Relaxed structures from a DFT study of the gas-phase protolysis HfF4 + HCOOH → Hf(HCOO)F3 + HF

They can include metastable forms and fragments. Learned potentials proposed many of the starting structures.

A free molecule (1 C, 3 F, 1 H, 1 Hf and 2 O atoms, singlet), relaxed in ωB97X-D3(BJ):
8
pbc="F F F"
Hf 0.41 -0.62 0.651
F 0.915 0.345 2.209
F 1.863 -1.521 -0.18
F -0.628 -2.053 1.359
O 0.542 1.176 -0.694
C -0.654 0.993 -1.04
H -1.147 1.664 -1.767
O -1.301 0.015 -0.538

The reactants' complex (1 C, 4 F, 2 H, 1 Hf and 2 O atoms, singlet), relaxed in ωB97X-D3(BJ):
10
pbc="F F F"
Hf 1.1 -0.77 -0.653
F 2.488 -0.187 0.525
F -0.041 0.602 -1.524
F 0.353 -2.5 -0.33
F 2.132 -1.144 -2.215
O -0.276 -0.137 1.073
C -1.201 0.658 1.213
H -1.714 0.769 2.183
O -1.676 1.433 0.284
H -1.163 1.275 -0.558
